Relaxed surfaces of Sr2SnGeO6 (I4/m)

Miller indices refer to the conventional cell with roughly a = 5.5 Å, c = 7.9 Å. A slab's termination, or an adsorbate's site, needn't be the most stable one. Unless it was free, the lattice is the bulk crystal's, which may come from another functional.

A (121) slab (5 Ge, 30 O, 5 Sn and 10 Sr atoms), relaxed in r2SCAN with the first 17 atoms held:
50
Lattice="5.5657 0 0 2.6572 9.2162 0 0 0 27.2134" pbc="T T F"
O 4.059 7.156 11.523
Ge 2.741 5.831 11.848
O 1.423 4.506 12.173
O 3.012 0.167 12.425
O 4.103 4.616 12.417
Sr 2.699 9.179 12.438
Sn 5.566 3.311 13.028
O 1.463 2.005 13.638
O 2.553 6.454 13.63
Sr 5.524 6.658 13.617
O 4.143 2.115 13.882
Ge 2.825 0.79 14.207
O 4.164 8.681 14.532
Sr 2.783 4.138 14.796
O 5.753 4.342 14.784
O 6.844 8.791 14.775
Sn 2.741 7.486 15.386
O 2.646 5.349 7.187
Sn 2.735 3.905 8.379
Sr 2.779 7.32 8.731
O 5.299 7.231 8.95
O 4.115 2.688 9.017
O 1.079 3.025 9.025
Ge 5.563 1.663 9.662
O 4.532 0.177 9.753
O 2.886 5.121 10.042
O 1.479 0.633 10.069
Sr 5.502 5.118 10.152
Sn 5.511 8.371 10.538
O 5.33 2.276 11.332
Sr 2.768 2.476 11.336
O 6.938 7.013 11.292
Sr 5.627 1.681 15.913
O 4.175 6.163 15.993
O 2.626 1.396 16.051
O 6.888 6.334 16.227
Ge 5.569 4.976 16.611
O 4.319 3.551 16.942
O 1.398 3.773 17.087
Sr 5.515 8.217 17.133
O 2.984 8.555 17.105
Sn 2.788 2.458 17.859
O 5.43 5.68 18.306
Sr 2.798 5.835 18.402
O 4.034 0.887 18.454
Ge 5.578 0.064 18.741
O 1.136 1.426 18.694
Sr 5.513 3.539 19.403
O 2.999 3.608 19.463
O 2.717 7.933 19.751

A (121) slab (5 Ge, 30 O, 5 Sn and 10 Sr atoms), relaxed in r2SCAN with the first 19 atoms held:
50
Lattice="5.5657 0 0 2.6572 9.2162 0 0 0 26.6028" pbc="T T F"
Ge 5.566 1.655 11.238
O 4.248 0.33 11.563
O 1.362 0.44 11.806
Sr 5.524 5.003 11.827
O 2.929 5.207 11.814
Sn 5.482 8.351 12.417
O 5.378 2.279 13.019
Sr 2.783 2.483 13.007
O 6.945 7.046 13.028
O 4.059 7.156 13.271
Ge 2.741 5.831 13.596
O 1.423 4.506 13.921
O 3.012 0.167 14.173
O 4.103 4.616 14.165
Sr 2.699 9.179 14.186
Sn 5.566 3.311 14.775
O 1.463 2.005 15.386
O 2.553 6.454 15.378
Sr 5.524 6.658 15.365
Sn 2.666 8.969 7.598
O 2.606 3.037 8.341
Sr 5.619 3.337 8.449
O 4.184 7.943 8.451
O 6.752 7.938 8.564
O 4.27 5.362 9.089
Ge 5.455 6.758 9.058
O 5.654 1.006 9.358
Sr 2.768 0.888 9.514
O 6.773 5.461 9.458
Sn 2.769 4.199 9.945
O 4.239 2.906 10.688
Sr 2.683 7.519 10.656
O 5.265 7.279 10.761
O 1.324 2.949 10.873
O 4.173 2.139 15.622
Ge 2.834 0.784 15.978
O 4.229 8.596 16.315
O 5.821 4.314 16.54
O 6.878 8.796 16.472
Sr 2.791 3.97 16.616
Sn 2.712 7.494 17.213
O 2.698 1.478 17.677
Sr 5.646 1.617 17.757
O 4.015 5.973 17.791
Ge 5.521 5.09 18.118
O 6.635 6.459 18.063
O 2.919 8.628 18.834
Sr 5.438 8.568 18.774
O 4.786 3.654 19.053
O 6.341 3.824 19.181

A (103) slab (5 Ge, 30 O, 5 Sn and 10 Sr atoms), relaxed in r2SCAN with the first 16 atoms held:
50
Lattice="5.5236 0 0 -2.7618 9.1854 0 0 0 27.3271" pbc="T T F"
Sn 2.762 7.626 11.937
Sr 0 1.788 12.533
O 2.762 1.757 12.469
O 1.139 6.503 12.474
O -1.517 6.162 12.637
Ge 0 5.135 13.129
O 1.517 4.107 13.62
Sr 0 8.482 13.725
O 4.385 3.766 13.784
O 2.762 8.512 13.789
Sn 2.762 2.644 14.321
O 1.139 1.521 14.858
O 0 5.96 14.853
Sr 2.762 5.991 14.917
O 4.007 1.18 15.021
Ge 0 0.152 15.513
O 2.59 7.081 7.476
O -0.062 2.255 7.788
Sr 2.746 2.287 7.862
Ge 2.852 5.801 8.538
O -1.083 5.04 8.707
O 1.763 4.423 8.82
Sr 5.499 0.014 8.863
O 2.75 0.13 9.019
Sn -0.003 3.396 9.423
O 3.863 2.38 10.118
O 2.719 6.657 10.14
Sr 0.042 6.866 10.161
O 1.244 1.993 10.291
Ge 2.747 0.925 10.693
O 1.528 9.07 11.198
O 0.034 4.363 11.312
Sr 2.739 4.216 11.388
O -1.143 8.72 11.393
Sr 0.009 3.533 16.018
O -1.254 8.314 15.969
O 2.801 3.532 16.122
O 1.63 7.997 16.19
Sn -0.014 6.844 16.85
Sr 2.792 0.901 17.262
O 0.024 1.045 17.277
O 3.746 5.822 17.345
O 1.235 5.295 17.436
Ge 2.758 4.322 17.741
O 4.319 3.5 18.337
O 0.011 7.957 18.476
O 1.834 2.982 18.644
Sr 2.705 7.919 18.623
Sn 0.063 2.179 19.019
O -0.138 0.69 20.139

A (001) slab (3 Ge, 18 O, 3 Sn and 6 Sr atoms), relaxed in r2SCAN with the first 10 atoms held:
30
Lattice="5.5236 0 0 0 5.5236 0 0 0 25.3834" pbc="T T F"
Ge 0 0 11.665
O 4.007 1.139 11.665
O 1.139 1.517 11.665
Sn 2.762 2.762 11.665
O 4.385 4.007 11.665
O 1.517 4.385 11.665
O 0 0 13.577
Sr 2.762 0 13.648
Sr 0 2.762 13.648
O 2.762 2.762 13.718
Sn 0 0 7.693
O 1.574 1.31 7.703
O 4.213 1.574 7.703
O 1.31 3.95 7.703
O 3.95 4.213 7.703
Ge 2.762 2.762 7.816
Sr 2.762 0 9.619
Sr 0 2.762 9.619
O 2.762 2.762 9.635
O 0 0 9.733
Sn 0 0 15.642
O 1.611 1.254 15.621
O 4.27 1.611 15.621
O 1.254 3.912 15.621
O 3.912 4.27 15.621
Ge 2.762 2.762 15.672
Sr 2.762 0 17.46
Sr 0 2.762 17.46
O 2.762 2.762 17.551
O 0 0 17.688

A (211) slab (5 Ge, 30 O, 5 Sn and 10 Sr atoms), relaxed in r2SCAN with the first 20 atoms held:
50
Lattice="5.5657 0 0 -2.6572 9.2162 0 0 0 27.1214" pbc="T T F"
Ge 2.825 2.52 11.608
O 4.187 3.735 12.176
Sr 0.126 8.389 12.197
O 2.721 8.529 12.346
O 1.507 3.619 12.417
Sn 0.084 5.041 12.787
O 3.012 1.552 13.228
O -1.339 6.462 13.157
Sr 0.042 1.693 13.377
O 1.547 6.346 13.398
Ge 2.909 7.561 13.966
O -1.295 8.776 14.535
Sr 2.867 4.213 14.556
O -0.104 4.354 14.704
O 1.591 8.659 14.775
Sn 2.825 0.865 15.146
O 1.402 2.287 15.516
O 3.096 6.593 15.587
Sr 0.126 6.733 15.735
O 4.288 2.17 15.756
O 2.91 3.017 7.07
Sn 2.862 4.567 8.124
O 1.602 6.003 8.498
O 0.219 1.024 8.639
Sr 2.765 1.082 8.564
O -0.944 5.357 8.606
Ge 0.121 6.657 9.402
O 1.134 8.152 9.804
Sr 0.051 3.226 9.867
O 2.641 3.533 9.917
O -1.352 7.632 9.979
Sn 2.894 9.207 10.293
O 4.146 1.474 10.825
O 0.357 5.712 10.911
O 1.488 1.295 11.078
Sr 2.868 5.865 11.123
Ge 0.083 3.411 16.346
Sr 0.052 0.22 16.85
O 1.345 4.766 16.841
O 2.566 0.122 17.019
O 4.269 4.481 17.067
Sn 2.912 5.888 17.609
O 0.249 2.547 17.98
O 1.73 7.542 17.988
Sr 2.848 2.525 18.21
O -0.922 7.005 18.299
Ge 0.227 8.35 18.513
Sr 0.143 4.778 19.149
O 2.658 4.837 19.287
O 2.951 0.366 19.656
